Relaxed structures from a DFT study of interstitial H in amorphous In-Ga-Zn oxide (In:Ga:Zn = 10:1:1)

They can include metastable forms and reference structures, such as a clean host or a free molecule. Learned potentials proposed many of the starting structures, and made any amorphous part.

A periodic cell (Ga6HIn60O105Zn6, charge -1), relaxed in HSE06:
178
Lattice="13.3139 0 0 0 13.3139 0 0 0 13.3139" pbc="T T T"
O 2.436 4.826 0.142
O 1.824 7.717 0.075
In 13.008 7.836 0.132
In 6.246 3.372 0.249
Zn 10.823 5.686 0.225
O 8.669 10.681 0.177
In 6.268 6.705 0.259
In 6.739 9.649 0.535
O 1.735 2.375 0.692
O 12.726 5.7 0.771
In 10.257 9.578 0.758
O 4.87 8.463 0.895
In 2.972 9.575 0.941
O 6.172 11.651 0.852
O 10.053 0.23 0.986
In 13.068 11.397 1.007
In 8.186 12.614 0.958
O 4.62 2.318 1.075
O 4.888 5.463 1.213
In 3.018 6.474 1.39
In 0.178 1.407 1.708
O 9.663 3.186 1.661
Ga 8.515 4.697 1.678
O 1.369 10.559 1.877
In 2.942 3.462 2.03
O 9.992 5.835 1.992
O 6.992 3.6 2.25
O 11.397 10.762 2.162
O 7.427 6.263 2.275
O 12.719 8.034 2.338
O 6.943 0.441 2.353
O 12.959 12.914 2.426
O 2.771 8.179 2.612
In 5.279 12.181 2.611
H 11.894 1.761 2.672
O 9.481 9.051 2.705
O 6.656 9.371 2.698
O 3.795 10.7 2.756
O 2.19 5.253 2.859
In 10.862 12.812 2.924
In 5.664 2.026 2.982
In 11.931 5.976 2.967
O 4.21 0.509 3.22
In 5.872 5.223 3.229
O 8.888 11.932 3.19
Ga 10.494 2.854 3.267
O 12.107 3.909 3.287
In 4.793 8.702 3.328
O 1.569 2.057 3.406
O 4.392 3.663 3.532
In 8.706 7.251 3.486
Ga 2.074 10.945 3.539
In 11.418 9.194 3.594
In 1.137 7.924 3.853
O 9.914 1.197 4.023
O 4.703 6.732 4.005
In 7.965 10.244 4.035
In 7.897 0.173 4.302
Ga 2.791 0.897 4.268
O 10.608 7.147 4.28
O 6.394 11.811 4.393
O 1.91 12.564 4.47
In 0.176 3.17 4.643
O 9.611 3.902 4.581
O 13.147 6.521 4.569
In 3.263 5.383 4.743
O 1.094 9.861 4.689
O 6.704 1.892 4.819
O 11.498 12.422 4.941
O 6.921 5.263 5.049
Zn 7.784 3.556 5.229
O 8.167 8.468 5.172
O 4.486 9.601 5.209
O 1.66 4.29 5.517
O 2.232 7.145 5.529
In 0.105 12.756 5.453
O 11.585 9.422 5.631
O 12.948 1.465 5.826
O 3.443 1.565 5.806
In 10.564 0.66 6.075
Ga 10.596 4.202 6.131
O 12.419 4.173 6.204
In 5.397 11.223 6.18
O 8.644 13.249 6.249
O 4.315 4.241 6.318
In 10.734 7.595 6.292
In 0.555 5.899 6.436
In 5.398 1.892 6.527
In 3.335 8.617 6.593
Zn 2.738 3.155 6.712
O 7.278 10.542 6.785
In 5.874 5.42 6.896
O 10.02 5.73 6.915
In 13.183 9.662 6.897
O 10.167 2.627 7.035
O 6.98 3.315 7.127
O 5.793 13.126 7.136
In 7.557 8.55 7.259
O 0.353 11.732 7.263
O 4.463 7.119 7.435
O 12.615 7.418 7.382
O 1.706 9.29 7.722
In 12.63 2.324 7.816
O 4.197 10.523 7.799
O 9.557 8.293 7.925
In 7.786 12.331 7.892
O 11.439 0.442 7.984
O 1.414 2.878 8.042
O 7.303 6.504 7.951
O 1.733 5.931 8.184
In 8.513 2.738 8.377
In 2.25 11.187 8.45
O 2.815 13.15 8.425
O 4.548 1.905 8.503
In 9.281 6.155 8.795
O 12.427 4.079 8.9
Ga 3.378 6.581 8.904
Zn 12.911 12.662 8.884
O 12.077 9.685 8.988
Zn 10.113 9.84 9.012
In 4.813 13.129 9.099
O 8.471 0.84 9.227
O 4.895 5.342 9.213
O 6.722 8.775 9.249
O 9.261 11.561 9.189
In 2.196 1.541 9.426
In 12.421 7.632 9.434
O 6.512 11.837 9.529
O 0.089 1.17 9.642
O 9.522 4.14 9.57
In 1.138 4.502 9.589
Zn 10.287 13.308 9.592
In 5.144 10.012 9.74
In 5.013 3.34 9.837
In 6.164 6.907 9.934
O 3.797 8.303 9.87
O 7.085 3.149 10.092
O 1.008 11.374 10.136
O 10.756 6.755 10.205
O 2.863 3.499 10.335
O 3.973 11.621 10.471
In 11.394 3.762 10.625
O 2.401 6.234 10.615
O 8.088 6.293 10.646
O 11.749 12.348 10.572
O 9.623 9.571 10.937
In 7.376 1.182 11.004
In 12.617 10.454 10.966
In 8.106 10.996 11.007
O 5.32 0.748 11.09
O 0.146 8.305 11.103
O 10.808 1.722 11.185
O 13.292 4.365 11.34
In 2.28 8.251 11.328
O 2.212 0.889 11.377
In 8.349 4.292 11.402
In 12.71 0.734 11.59
In 9.323 7.69 11.637
O 6.228 10.244 11.75
In 3.632 5.059 11.798
O 5.265 6.395 11.768
In 2.245 12.098 11.772
O 4.878 3.352 11.987
O 7.68 12.773 12.113
In 5.415 12.158 12.165
O 10.281 4.298 12.336
O 2.537 10.083 12.332
O 8.009 2.392 12.602
In 3.632 1.533 12.694
O 0.371 12.631 12.783
O 12.28 9.926 12.999
O 7.796 7.999 13.094
O 10.81 7.683 13.166
O 3.725 12.788 13.207
In 10.19 2.098 13.265
O 12.453 2.188 13.301
In 0.471 4.036 13.254
O 7.615 4.975 13.28

A periodic cell (Ga6HIn60O105Zn6, charge -1), relaxed in r2SCAN:
178
Lattice="13.3139 0 0 0 13.3139 0 0 0 13.3139" pbc="T T T"
O 2.349 4.856 0.082
Zn 10.801 5.718 0.135
O 1.835 7.761 0.065
In 13.003 7.854 0.087
In 6.337 3.279 0.24
O 8.641 10.697 0.195
O 12.457 2.238 0.272
In 6.258 6.687 0.28
O 1.924 2.346 0.515
O 12.724 5.66 0.638
In 6.734 9.65 0.584
In 10.249 9.595 0.747
In 2.954 9.583 0.942
O 6.137 11.651 0.858
O 10.052 0.211 0.999
O 4.88 8.45 0.955
In 13.005 11.479 1.018
In 8.161 12.631 0.959
O 4.673 2.292 1.055
O 4.83 5.445 1.21
In 0.523 1.143 1.427
In 2.974 6.491 1.368
O 9.613 3.156 1.617
Ga 8.508 4.701 1.658
O 1.353 10.659 1.833
In 2.984 3.482 1.95
O 10.013 5.808 1.931
O 11.4 10.777 2.182
O 6.923 0.475 2.331
O 6.998 3.613 2.268
O 7.423 6.266 2.257
O 12.727 7.974 2.309
O 12.866 13.065 2.506
O 2.73 8.192 2.619
In 5.219 12.211 2.59
O 9.494 9.059 2.704
O 3.78 10.685 2.727
O 2.157 5.231 2.819
O 6.69 9.34 2.763
In 11.927 5.849 2.898
In 10.791 12.768 2.928
In 5.643 2.051 2.989
O 12.057 3.64 3.197
In 5.863 5.233 3.236
O 8.825 11.928 3.2
O 4.186 0.535 3.259
O 1.567 2.021 3.278
Ga 10.327 2.917 3.279
In 4.784 8.692 3.314
O 4.363 3.676 3.539
In 8.724 7.253 3.463
Ga 2.066 10.896 3.528
In 11.438 9.16 3.583
In 1.078 7.845 3.83
O 9.987 1.23 3.967
O 4.671 6.726 4.029
In 7.943 10.25 4.149
O 10.65 7.084 4.236
In 7.821 0.172 4.292
Ga 2.73 0.897 4.273
O 6.323 11.842 4.375
O 9.552 4.049 4.531
O 13.189 6.276 4.468
O 1.905 12.524 4.451
In 0.161 3.084 4.602
O 1.025 9.827 4.635
In 3.22 5.345 4.715
O 6.695 1.924 4.829
O 11.421 12.343 4.934
O 6.908 5.275 5.061
O 8.26 8.417 5.205
O 4.426 9.637 5.176
Zn 7.774 3.572 5.288
In 0.06 12.599 5.394
O 1.614 4.232 5.487
O 2.18 7.116 5.513
O 11.556 9.407 5.62
O 13.01 1.351 5.781
O 3.329 1.589 5.828
In 10.527 0.62 6.047
Ga 10.553 4.179 6.127
In 5.339 11.266 6.167
O 8.619 13.179 6.182
O 12.381 4.036 6.285
O 4.288 4.204 6.315
In 10.652 7.593 6.259
In 5.316 1.945 6.502
In 0.527 5.845 6.456
In 3.309 8.6 6.551
O 7.27 10.546 6.664
O 9.895 2.584 6.817
Zn 2.678 3.209 6.763
In 5.843 5.429 6.898
O 10.018 5.707 6.94
In 13.139 9.533 6.963
O 5.798 13.168 7.118
O 6.892 3.344 7.164
O 12.598 7.382 7.297
In 7.51 8.559 7.252
O 0.321 11.624 7.251
O 4.535 7.173 7.401
In 12.704 2.125 7.765
O 1.717 9.224 7.752
O 4.207 10.516 7.805
O 11.361 0.339 7.939
O 9.511 8.314 7.906
In 7.816 12.318 7.876
O 7.271 6.527 7.956
O 1.333 2.989 8.108
O 1.925 5.828 8.066
O 2.832 13.1 8.347
In 8.485 2.74 8.363
O 4.452 1.919 8.496
In 2.225 11.149 8.46
H 11.616 3.051 8.799
In 9.219 6.206 8.803
Zn 12.825 12.512 8.823
Ga 3.42 6.603 8.856
O 12.074 9.54 8.982
Zn 10.114 9.781 9.044
In 4.817 13.119 9.065
O 8.507 0.822 9.216
O 4.908 5.364 9.206
O 9.289 11.537 9.182
In 2.255 1.533 9.339
O 6.778 8.826 9.281
O 0.205 0.941 9.409
O 9.526 4.177 9.523
In 12.426 7.398 9.47
O 6.531 11.845 9.509
O 12.691 5.355 9.583
Zn 10.332 0.002 9.672
In 1.272 4.561 9.666
In 5.049 3.35 9.818
In 5.148 10.023 9.751
In 6.14 6.952 9.95
O 3.825 8.287 9.856
O 7.11 3.133 10.078
O 10.559 6.942 10.227
O 1.039 11.229 10.212
O 2.948 3.473 10.377
In 11.47 3.832 10.473
O 3.985 11.65 10.472
O 2.401 6.232 10.614
O 11.838 12.347 10.579
O 8.004 6.276 10.685
In 12.536 10.364 10.926
In 7.385 1.168 10.977
O 9.693 9.651 11.018
In 8.108 11.003 11.004
O 5.298 0.782 11.061
O 10.905 1.671 11.201
O 0.128 3.312 11.208
O 0.114 8.277 11.167
O 2.142 0.868 11.304
In 2.264 8.279 11.3
In 8.403 4.293 11.388
In 12.944 0.968 11.463
In 9.252 7.743 11.653
In 3.678 5.079 11.827
O 5.22 6.491 11.796
O 6.224 10.236 11.759
In 2.234 12.095 11.777
O 4.954 3.389 11.989
O 7.635 12.777 12.12
In 5.394 12.162 12.172
O 10.382 4.29 12.255
O 2.644 10.097 12.316
In 3.645 1.584 12.589
O 8.081 2.371 12.569
O 12.274 9.994 13.014
O 0.444 12.931 13.003
O 7.796 8.001 13.149
In 10.279 2.066 13.241
In 0.425 3.948 13.168
O 10.81 7.706 13.17
O 3.702 12.843 13.198
O 7.63 4.963 13.268

A periodic cell (Ga6HIn60O105Zn6, charge -1), relaxed in HSE06:
178
Lattice="13.3139 0 0 0 13.3139 0 0 0 13.3139" pbc="T T T"
O 2.351 4.851 0.083
O 1.819 7.758 0.067
In 12.993 7.872 0.099
In 6.344 3.271 0.226
Zn 10.813 5.744 0.165
In 6.234 6.688 0.258
O 8.631 10.683 0.259
O 1.945 2.334 0.523
O 12.442 2.377 0.454
In 6.708 9.663 0.548
O 12.735 5.705 0.63
In 10.245 9.604 0.778
O 6.132 11.674 0.839
O 4.85 8.47 0.913
In 2.94 9.588 0.924
In 8.162 12.629 0.948
O 10.033 0.227 1.019
O 4.69 2.29 1.046
In 12.997 11.5 0.989
O 4.82 5.477 1.201
In 0.512 1.173 1.425
In 2.959 6.492 1.369
O 9.6 3.172 1.657
Ga 8.497 4.714 1.657
O 1.361 10.706 1.785
In 2.991 3.479 1.941
O 10.017 5.81 1.956
O 11.41 10.769 2.182
O 6.932 0.457 2.344
O 6.98 3.618 2.252
O 7.433 6.265 2.274
O 12.702 7.984 2.325
O 12.844 13.072 2.444
O 2.712 8.197 2.599
In 5.23 12.195 2.591
O 9.495 9.055 2.736
O 6.633 9.387 2.705
O 3.77 10.693 2.714
O 2.166 5.219 2.809
In 11.914 5.88 2.938
In 10.794 12.775 2.928
In 5.648 2.042 2.977
O 4.196 0.523 3.246
In 5.857 5.234 3.22
O 8.841 11.931 3.224
O 1.56 2.024 3.284
Ga 10.322 2.938 3.313
O 12.033 3.701 3.282
In 4.762 8.699 3.295
O 4.37 3.671 3.511
In 8.715 7.25 3.49
Ga 2.05 10.925 3.488
In 11.437 9.17 3.601
In 1.084 7.874 3.838
O 10.013 1.237 3.978
O 4.655 6.728 3.974
In 7.925 10.237 4.068
In 7.812 0.154 4.296
Ga 2.741 0.902 4.257
O 10.62 7.092 4.274
O 6.326 11.822 4.375
O 1.885 12.545 4.427
O 13.171 6.344 4.499
In 0.166 3.085 4.615
O 9.537 4.022 4.593
O 1.03 9.846 4.582
In 3.228 5.345 4.694
O 6.679 1.902 4.824
O 11.452 12.369 4.925
O 6.861 5.257 5.062
O 8.115 8.434 5.148
O 4.424 9.619 5.17
Zn 7.741 3.567 5.298
In 0.075 12.62 5.419
O 1.615 4.248 5.472
O 2.196 7.114 5.499
O 11.602 9.367 5.633
O 13.054 1.364 5.798
O 3.352 1.594 5.811
In 10.52 0.612 6.042
Ga 10.57 4.153 6.161
In 5.346 11.231 6.162
O 8.614 13.188 6.183
O 12.399 4.036 6.306
O 4.276 4.231 6.298
In 10.735 7.546 6.292
In 0.563 5.858 6.45
In 5.327 1.909 6.509
In 3.319 8.586 6.544
Zn 2.682 3.211 6.742
O 7.243 10.53 6.707
O 9.939 2.561 6.872
In 5.828 5.423 6.903
O 10.061 5.688 6.974
In 13.132 9.535 7.013
O 5.788 13.142 7.116
O 6.901 3.306 7.173
In 7.512 8.541 7.227
O 0.339 11.616 7.24
O 12.63 7.364 7.349
O 4.516 7.162 7.412
O 1.729 9.247 7.711
In 12.714 2.133 7.767
O 9.508 8.299 7.845
O 4.207 10.508 7.797
In 7.794 12.292 7.845
O 11.397 0.324 7.904
O 7.281 6.508 7.938
O 1.349 2.99 8.112
O 1.899 5.84 8.095
In 8.497 2.729 8.382
In 2.246 11.153 8.437
O 2.852 13.1 8.355
O 4.478 1.912 8.503
H 11.666 3.067 8.836
In 9.219 6.189 8.803
Zn 12.87 12.515 8.815
Ga 3.414 6.596 8.873
O 12.073 9.532 9.001
Zn 10.101 9.723 9.047
O 9.271 11.497 9.118
In 4.829 13.11 9.072
O 8.533 0.815 9.235
O 4.919 5.349 9.188
In 2.278 1.538 9.328
O 6.732 8.786 9.253
O 0.229 0.946 9.395
O 9.54 4.164 9.542
In 12.427 7.382 9.509
O 6.532 11.825 9.489
Zn 10.32 13.192 9.556
In 1.269 4.551 9.679
O 12.704 5.362 9.736
In 5.13 9.997 9.736
In 5.063 3.344 9.822
In 6.156 6.915 9.936
O 3.782 8.293 9.86
O 7.12 3.125 10.091
O 10.525 7.016 10.189
O 1.044 11.261 10.177
O 2.96 3.484 10.355
In 11.482 3.803 10.535
O 3.997 11.632 10.46
O 11.833 12.339 10.542
O 2.413 6.219 10.627
O 8.015 6.265 10.68
In 12.576 10.376 10.917
In 8.062 11.011 10.941
O 5.343 0.756 11.049
In 7.418 1.165 10.991
O 9.597 9.648 10.993
O 0.116 8.29 11.171
O 2.197 0.861 11.276
O 10.97 1.724 11.313
O 0.146 3.268 11.254
In 2.255 8.261 11.314
In 12.945 0.947 11.416
In 8.413 4.29 11.397
In 9.228 7.752 11.658
O 6.211 10.248 11.742
In 2.254 12.098 11.746
In 3.675 5.055 11.828
O 5.226 6.448 11.769
O 4.946 3.365 11.986
O 7.665 12.757 12.104
In 5.402 12.167 12.156
O 10.368 4.335 12.271
O 2.578 10.099 12.309
In 3.645 1.57 12.604
O 8.086 2.376 12.576
O 12.273 10.017 12.995
O 0.413 12.975 12.965
O 7.75 8 13.125
In 0.424 3.972 13.188
O 10.787 7.742 13.17
O 3.705 12.834 13.164
In 10.314 2.092 13.309
O 7.616 4.963 13.269

A periodic cell (Ga6HIn60O105Zn6, charge -1), relaxed in r2SCAN:
178
Lattice="13.3139 0 0 0 13.3139 0 0 0 13.3139" pbc="T T T"
In 0.446 3.971 0.008
In 6.193 6.801 0.023
O 1.779 7.706 0.074
In 12.965 7.768 0.084
O 8.673 10.749 0.07
O 2.421 4.817 0.165
Zn 10.678 5.599 0.241
In 6.321 3.443 0.253
O 1.852 2.336 0.626
In 10.252 9.588 0.599
In 6.802 9.672 0.589
O 12.6 5.579 0.883
O 4.925 8.544 0.897
O 6.212 11.67 0.896
O 10.115 0.202 0.987
In 3.004 9.58 0.976
In 13.068 11.34 1.027
In 8.209 12.66 0.971
O 4.704 2.375 1.107
O 4.942 5.637 1.222
In 2.978 6.464 1.384
In 0.375 1.154 1.523
O 9.914 3.095 1.63
O 9.773 5.827 1.931
O 1.371 10.515 1.921
In 2.989 3.427 2.084
O 11.344 10.769 2.091
O 7.056 3.735 2.261
O 12.712 8.058 2.268
O 6.996 0.527 2.358
Ga 8.795 4.338 2.405
O 9.402 9.072 2.493
O 13.003 12.83 2.543
O 2.796 8.164 2.631
In 5.27 12.246 2.607
O 6.724 9.302 2.785
O 3.817 10.714 2.773
O 12.474 2.192 2.854
O 2.163 5.236 2.851
In 11.822 6.042 2.932
In 10.873 12.738 2.95
In 5.718 2.134 3.019
In 6.049 5.495 3.139
In 8.462 7.321 3.126
Ga 10.73 2.665 3.209
O 8.866 11.9 3.226
O 4.293 0.58 3.282
O 1.787 2.073 3.368
In 4.802 8.722 3.36
O 4.548 3.87 3.499
In 11.299 9.175 3.481
Ga 2.093 10.925 3.571
In 1.09 7.924 3.823
O 9.958 1.16 3.986
O 11.571 4.213 3.992
O 4.773 6.775 4.131
O 10.454 7.22 4.077
O 9.154 3.909 4.196
In 7.932 10.268 4.207
In 7.881 0.164 4.315
Ga 2.833 0.878 4.297
O 6.343 11.835 4.406
In 0.129 3.084 4.518
O 13.059 6.554 4.532
O 1.975 12.536 4.504
In 3.271 5.374 4.702
O 1.108 9.85 4.729
O 6.65 1.841 4.889
O 11.453 12.395 4.995
O 8.275 8.422 5.221
O 4.458 9.615 5.239
O 6.867 5.187 5.256
Zn 7.815 3.337 5.446
O 1.575 4.279 5.425
H 7.616 5.789 5.38
In 0.097 12.74 5.36
O 2.191 7.109 5.497
O 11.468 9.476 5.523
Ga 10.606 4.285 5.718
O 12.985 1.429 5.847
O 3.368 1.516 5.892
In 10.557 0.724 6.053
In 10.505 7.675 6.111
In 5.332 11.26 6.211
O 12.386 4.066 6.343
O 4.225 4.201 6.29
O 8.648 13.239 6.251
In 0.447 5.862 6.397
In 5.305 1.858 6.58
O 9.725 2.777 6.552
Zn 2.631 3.157 6.636
O 9.879 5.722 6.632
In 3.236 8.624 6.566
O 7.283 10.569 6.691
In 13.067 9.649 6.82
In 5.68 5.347 7.103
O 6.806 3.284 7.236
O 12.46 7.426 7.227
In 7.498 8.564 7.248
O 5.778 13.132 7.183
O 0.237 11.756 7.262
O 4.363 7.134 7.483
O 1.593 9.28 7.687
In 12.698 2.456 7.78
O 4.138 10.548 7.833
O 7.261 6.479 7.891
O 9.499 8.275 7.93
In 7.801 12.337 7.914
O 11.29 0.737 8.019
O 1.447 2.994 8.081
O 1.533 6.105 8.237
In 8.497 2.736 8.326
In 2.131 11.16 8.454
O 2.775 13.097 8.451
O 4.425 1.879 8.566
In 9.325 6.119 8.649
Zn 12.765 12.784 8.734
O 12.443 4.198 8.939
Ga 3.244 6.695 8.936
O 12.049 9.635 8.919
Zn 10.092 9.821 8.996
In 4.782 13.095 9.134
O 8.441 0.85 9.214
O 4.838 5.313 9.197
O 6.66 8.792 9.209
O 9.298 11.579 9.227
In 12.489 7.539 9.303
In 2.225 1.558 9.392
O 0.11 1.185 9.539
O 9.524 4.13 9.486
O 6.518 11.816 9.537
Zn 10.277 0.118 9.699
In 1.128 4.567 9.653
In 6.166 6.889 9.849
O 3.616 8.427 9.814
In 5.098 10.023 9.784
In 4.988 3.305 9.886
O 7.072 3.161 10.08
O 10.786 6.69 10.112
O 1.06 11.242 10.26
O 2.83 3.51 10.405
O 8.1 6.327 10.532
O 11.827 12.388 10.504
In 11.393 3.811 10.617
O 2.352 6.264 10.624
O 4.007 11.655 10.576
In 12.554 10.402 10.873
In 7.355 1.219 11.011
O 9.706 9.569 10.962
O 5.284 0.802 11.102
O 10.831 1.69 11.107
O 0.076 8.25 11.075
In 8.134 10.999 11.053
In 2.2 8.319 11.341
O 2.138 0.89 11.372
In 8.321 4.332 11.363
O 13.275 4.411 11.416
In 12.847 0.761 11.534
O 5.081 6.587 11.629
In 9.375 7.637 11.56
In 3.585 5.075 11.797
O 6.245 10.233 11.778
In 2.254 12.11 11.829
O 4.869 3.401 12.019
O 7.651 12.816 12.123
In 5.431 12.184 12.209
O 10.243 4.257 12.295
O 2.548 10.107 12.395
O 8.049 2.401 12.619
In 3.62 1.595 12.695
O 12.264 9.935 12.946
O 0.436 12.787 12.999
O 7.418 5.102 13.068
O 10.817 7.598 13.136
O 7.87 8.008 13.132
In 10.231 2.042 13.18
O 12.508 2.121 13.235
O 3.74 12.851 13.27

A periodic cell (Ga6HIn60O105Zn6, charge -1), relaxed in HSE06:
178
Lattice="13.3139 0 0 0 13.3139 0 0 0 13.3139" pbc="T T T"
O 1.728 7.711 0.075
In 12.935 7.799 0.143
O 8.65 10.72 0.101
In 6.305 3.409 0.202
O 2.419 4.849 0.154
Zn 10.695 5.603 0.271
In 6.741 9.673 0.545
O 1.833 2.378 0.644
In 10.236 9.604 0.653
O 4.857 8.556 0.831
O 12.597 5.582 0.937
O 6.193 11.684 0.878
O 10.074 0.193 0.981
In 2.969 9.61 0.952
In 13.051 11.382 0.985
In 8.188 12.643 0.961
O 4.686 2.37 1.094
O 4.92 5.673 1.221
In 2.97 6.497 1.371
In 0.336 1.322 1.644
O 9.957 3.101 1.623
O 1.355 10.574 1.886
O 9.78 5.809 1.967
In 2.999 3.456 2.075
O 11.363 10.76 2.118
O 7.006 3.722 2.182
Ga 8.748 4.309 2.311
O 12.685 8.046 2.314
O 6.991 0.504 2.368
O 12.924 12.919 2.393
O 2.763 8.191 2.611
O 9.39 9.065 2.55
In 5.283 12.224 2.617
O 6.649 9.339 2.707
O 2.193 5.255 2.836
O 3.796 10.727 2.761
In 10.86 12.753 2.937
In 5.718 2.119 3.003
O 12.409 2.305 2.959
In 11.793 6.026 3.003
In 6.05 5.499 3.106
In 8.477 7.278 3.168
O 8.871 11.902 3.211
O 4.293 0.563 3.259
Ga 10.618 2.728 3.315
In 4.769 8.734 3.342
O 1.768 2.085 3.359
O 4.558 3.862 3.475
In 11.304 9.183 3.515
Ga 2.072 10.941 3.544
In 1.092 7.927 3.835
O 9.955 1.124 4.011
O 9.066 3.78 4.056
O 4.767 6.782 4.077
O 10.45 7.238 4.135
In 7.936 10.231 4.075
O 11.489 4.255 4.163
In 7.884 0.146 4.318
Ga 2.836 0.887 4.27
O 6.37 11.799 4.401
O 1.925 12.568 4.45
In 0.118 3.109 4.587
O 13.067 6.561 4.567
In 3.299 5.377 4.68
O 1.105 9.855 4.693
O 6.638 1.817 4.874
O 11.505 12.415 4.968
O 6.858 5.185 5.245
O 8.181 8.458 5.184
O 4.459 9.616 5.226
H 7.58 5.815 5.342
Zn 7.814 3.339 5.413
O 1.611 4.286 5.399
In 0.119 12.757 5.43
O 2.219 7.116 5.484
O 11.521 9.454 5.55
O 13.021 1.435 5.878
O 3.397 1.535 5.853
Ga 10.747 4.285 5.926
In 10.561 0.688 6.061
In 10.605 7.654 6.162
In 5.372 11.227 6.209
O 4.236 4.235 6.274
O 8.649 13.244 6.258
O 12.518 4.07 6.44
In 0.533 5.883 6.406
In 5.325 1.826 6.572
O 9.783 2.789 6.573
Zn 2.657 3.17 6.635
In 3.278 8.609 6.563
O 9.959 5.73 6.714
In 13.102 9.656 6.846
O 7.272 10.569 6.78
In 5.697 5.345 7.098
O 6.835 3.264 7.208
In 7.518 8.565 7.233
O 5.779 13.113 7.174
O 12.524 7.429 7.291
O 0.276 11.741 7.266
O 4.386 7.133 7.491
O 1.637 9.294 7.651
In 12.751 2.376 7.828
O 4.163 10.533 7.82
O 7.28 6.477 7.878
O 9.518 8.282 7.9
In 7.796 12.336 7.913
O 11.34 0.68 8.002
O 1.479 2.943 8.085
O 1.627 6.008 8.208
In 8.501 2.756 8.332
In 2.188 11.159 8.431
O 2.808 13.1 8.442
O 4.466 1.878 8.56
In 9.305 6.142 8.687
Zn 12.832 12.72 8.805
Ga 3.268 6.675 8.941
O 12.043 9.683 8.94
O 12.449 4.077 8.991
Zn 10.082 9.836 9.002
In 4.803 13.094 9.131
O 8.464 0.875 9.209
O 4.866 5.299 9.178
O 6.639 8.765 9.191
O 9.281 11.592 9.221
In 2.252 1.542 9.405
In 12.416 7.616 9.351
O 9.522 4.143 9.493
O 6.521 11.823 9.54
O 0.14 1.144 9.584
In 1.121 4.546 9.645
Zn 10.285 0.08 9.653
In 6.167 6.878 9.838
O 3.616 8.413 9.827
In 5.1 10.007 9.767
In 4.996 3.302 9.884
O 7.074 3.161 10.086
O 10.749 6.735 10.132
O 1.045 11.303 10.171
O 2.834 3.528 10.378
O 8.088 6.331 10.546
O 4.008 11.637 10.546
O 11.795 12.37 10.514
O 2.345 6.262 10.617
In 11.388 3.79 10.657
O 9.61 9.551 10.93
In 12.606 10.439 10.911
In 7.378 1.209 11
In 8.11 11.009 11.035
O 5.324 0.779 11.085
O 0.076 8.298 11.063
O 10.843 1.696 11.15
In 2.19 8.293 11.343
O 2.205 0.896 11.368
In 8.321 4.333 11.364
O 13.267 4.454 11.422
In 12.806 0.742 11.554
O 5.078 6.534 11.603
In 9.332 7.653 11.597
In 3.565 5.056 11.781
O 6.231 10.249 11.761
In 2.258 12.105 11.778
O 4.84 3.374 12.006
O 7.668 12.807 12.113
In 5.428 12.19 12.185
O 10.23 4.288 12.297
O 2.487 10.098 12.366
O 8.05 2.394 12.604
In 3.61 1.571 12.727
O 0.404 12.648 12.81
O 12.231 9.931 12.961
O 7.388 5.082 13.052
O 7.81 8 13.123
In 10.232 2.028 13.206
O 10.788 7.622 13.162
O 3.735 12.827 13.231
O 12.523 2.128 13.258
In 0.449 4.014 13.313
In 6.163 6.781 13.312
